Relaxed point defects in CuSCaSrF3 (P4/nmm)

Each is one defect in a periodic cell, named by the atoms that it adds and removes. Nearby atoms may have rearranged, and its site needn't be the most stable one. Unless it was free, the lattice is the bulk crystal's, which may come from another functional.

Cu in place of one Ca atom (Ca15Cu17F48S16Sr16, charge -1), loosely relaxed in r2SCAN:
112
Lattice="7.8385 7.8385 0 -7.8385 7.8385 0 0 0 14.1056" pbc="T T T"
Cu -0.955 4.936 0.004
Cu 2.942 4.941 0.005
Cu 2.902 8.829 0.007
Cu -0.988 8.855 0.002
Cu 6.675 8.959 0.012
Cu -1.027 12.744 -0.001
Cu 1.124 14.24 0.076
S -6.869 8.781 1.35
S -2.929 4.941 1.437
S 0.983 4.858 1.388
S 4.899 4.938 1.428
S 0.961 8.777 1.422
S 4.857 8.84 1.428
S -2.945 8.852 1.411
S 0.95 12.592 1.507
Ca -0.972 2.948 2.728
Ca 2.927 2.94 2.718
Ca 2.924 6.847 2.742
Ca 6.845 6.849 2.735
Ca -4.88 6.857 2.745
Ca -0.967 6.86 2.739
Ca -1 10.764 2.754
Ca 2.938 10.764 2.76
F 0.977 2.941 4.036
F 2.932 4.893 4.05
F -4.897 8.816 4.034
F 6.853 8.816 4.028
F 0.979 14.689 4.022
F -2.932 2.944 4.058
F -4.892 4.899 4.072
F -0.976 4.899 4.053
F -2.932 6.865 4.059
F 0.977 6.857 4.067
F 4.893 6.863 4.057
F -0.983 8.813 4.069
F 2.934 8.811 4.068
F -2.955 10.779 4.056
F 0.973 10.763 4.08
F -0.991 12.735 4.076
Sr 0.982 4.896 5.549
Sr 4.888 4.907 5.548
Sr -6.857 8.813 5.522
Sr 4.902 8.82 5.547
Sr 0.982 12.746 5.545
Sr -2.935 4.908 5.553
Sr -2.951 8.82 5.551
Sr 0.981 8.813 5.56
F -0.973 0.985 6.985
F -2.939 2.947 7.033
F 0.981 2.933 6.982
F -4.894 4.904 7.038
F -0.976 4.912 7.037
F 2.937 4.913 7.037
F -6.857 6.866 6.989
F -2.932 6.865 7.039
F 4.895 6.866 7.035
F -4.907 8.823 6.989
F -0.982 8.828 7.047
F 2.941 8.831 7.047
F -2.935 10.786 7.031
F 0.982 10.784 7.046
F -0.983 12.744 7.033
F 0.979 6.862 7.05
Sr 2.948 6.865 8.549
Sr -0.988 10.798 8.547
Sr 2.953 10.798 8.549
Sr -0.956 2.927 8.563
Sr 2.92 2.929 8.561
Sr -4.915 6.888 8.564
Sr -0.989 6.86 8.554
Sr 6.879 6.89 8.561
F 0.984 3.172 9.874
F -4.683 8.831 9.885
F 6.656 8.828 9.889
F 0.982 14.491 9.885
F -2.959 2.989 10.036
F -1.012 4.934 10.04
F 2.981 4.938 10.033
F 4.879 6.839 10.042
F 0.981 6.874 10.033
F -0.976 8.833 10.03
F 2.938 8.833 10.034
F -2.913 10.835 10.033
F 0.982 10.783 10.025
F -1.016 12.728 10.043
F -4.857 4.887 10.053
F -2.919 6.837 10.055
Ca -2.924 4.914 11.342
Ca 0.99 4.867 11.307
Ca 4.898 4.921 11.344
Ca 0.978 8.826 11.349
Ca 4.941 8.836 11.304
Ca -2.972 8.853 11.302
Ca 0.978 12.771 11.301
S -1.026 3.009 12.698
S 2.999 3.026 12.698
S -4.914 6.86 12.727
S -0.986 6.896 12.719
S 2.935 6.895 12.713
S 6.859 6.866 12.726
S -0.966 10.794 12.714
S 2.924 10.776 12.721
Cu -6.97 8.348 12.854
Cu 0.985 2.841 13.892
Cu -4.809 8.907 14.008
Cu -2.936 3.002 14.091
Cu -4.752 4.842 14.088
Cu 0.979 6.814 14.098
Cu -2.931 6.921 14.085
Cu 4.893 6.908 14.091
Cu 0.977 10.731 14.096
Cu -2.924 10.832 14.093

Cu in place of one Ca atom (Ca15Cu17F48S16Sr16, charge -2, atomic moments summing to 0.6 μB), loosely relaxed in r2SCAN:
112
Lattice="7.8385 7.8385 0 -7.8385 7.8385 0 0 0 14.1056" pbc="T T T"
Cu -0.97 4.961 0.041
Cu 2.93 4.962 0.038
Cu 0.974 6.874 -0.001
Cu 4.848 6.874 0.006
Cu 2.918 8.845 0.002
Cu -0.961 8.852 0.005
Cu -2.89 10.794 0.005
Cu 1.033 14.596 0.36
S -2.968 4.942 1.448
S 4.933 4.942 1.446
S 0.981 4.993 1.431
S -2.968 8.84 1.372
S 0.979 8.85 1.446
S 4.924 8.841 1.373
S 0.976 12.656 1.449
S -6.859 8.799 1.496
Ca -0.954 2.964 2.681
Ca 2.916 2.966 2.68
Ca -0.947 6.874 2.74
Ca 2.909 6.872 2.739
Ca -0.987 10.796 2.748
Ca 2.949 10.795 2.746
Ca -4.865 6.881 2.779
Ca 6.839 6.879 2.77
F -2.924 2.957 4.046
F 0.981 2.968 4.038
F -2.954 10.798 4.046
F -0.992 1.005 4.056
F -4.893 4.914 4.093
F -0.972 4.909 4.058
F 2.933 4.912 4.058
F -2.915 6.887 4.087
F 0.98 6.898 4.111
F 4.882 6.886 4.079
F -4.884 8.846 4.058
F 2.941 8.848 4.07
F -0.98 8.851 4.071
F 0.983 10.799 4.087
F -0.982 12.753 4.093
F 0.984 14.689 4.076
Sr 0.98 0.999 5.524
Sr -2.923 4.914 5.552
Sr 0.979 4.911 5.552
Sr 4.885 4.917 5.55
Sr -2.944 8.847 5.557
Sr 0.98 8.845 5.566
Sr 4.906 8.843 5.554
Sr 0.98 12.755 5.575
F -0.971 0.994 7.002
F 0.979 2.948 6.993
F -2.941 2.961 7.04
F -4.886 4.908 7.046
F -0.977 4.927 7.044
F 2.935 4.928 7.042
F -6.858 6.884 7.014
F -2.933 6.878 7.044
F 4.89 6.878 7.042
F -4.908 8.833 7.003
F -2.94 10.802 7.04
F -0.991 12.748 7.044
F 0.977 6.883 7.058
F -0.982 8.84 7.051
F 2.941 8.839 7.05
F 0.98 10.796 7.067
Sr -0.967 2.947 8.569
Sr 2.925 2.949 8.569
Sr -4.909 6.881 8.576
Sr -0.987 6.874 8.568
Sr 2.941 6.873 8.567
Sr 6.865 6.879 8.573
Sr -0.997 10.795 8.562
Sr 2.954 10.792 8.563
F 0.978 3.23 9.857
F -4.66 8.838 9.874
F 6.617 8.836 9.873
F 0.977 14.453 9.894
F -2.958 2.991 10.043
F -4.861 4.875 10.039
F -1.017 4.947 10.038
F 2.969 4.948 10.041
F -2.918 6.839 10.05
F 4.872 6.837 10.041
F 0.976 6.878 10.048
F -0.995 8.837 10.038
F 2.95 8.835 10.04
F -2.924 10.831 10.043
F 0.979 10.763 10.022
F -1.021 12.714 10.037
Ca 4.952 8.843 11.349
Ca 0.976 12.715 11.328
Ca -2.923 4.91 11.361
Ca 0.976 4.865 11.365
Ca 4.877 4.91 11.358
Ca -2.994 8.849 11.35
Ca 0.976 8.82 11.366
Cu -6.888 7.895 12.336
S -4.847 6.737 12.661
S -0.967 6.931 12.714
S 2.916 6.927 12.713
S -0.946 10.774 12.706
S 2.904 10.772 12.705
S -1.065 14.577 12.656
S -1.086 3.111 12.75
S 3.043 3.1 12.759
Cu 0.972 2.275 13.216
Cu -4.97 8.693 14.043
Cu -4.863 4.884 14.103
Cu -2.896 6.875 14.103
Cu 6.935 8.682 14.059
Cu 0.981 10.763 14.1
Cu 4.86 10.775 14.1
Cu -0.986 12.74 14.1
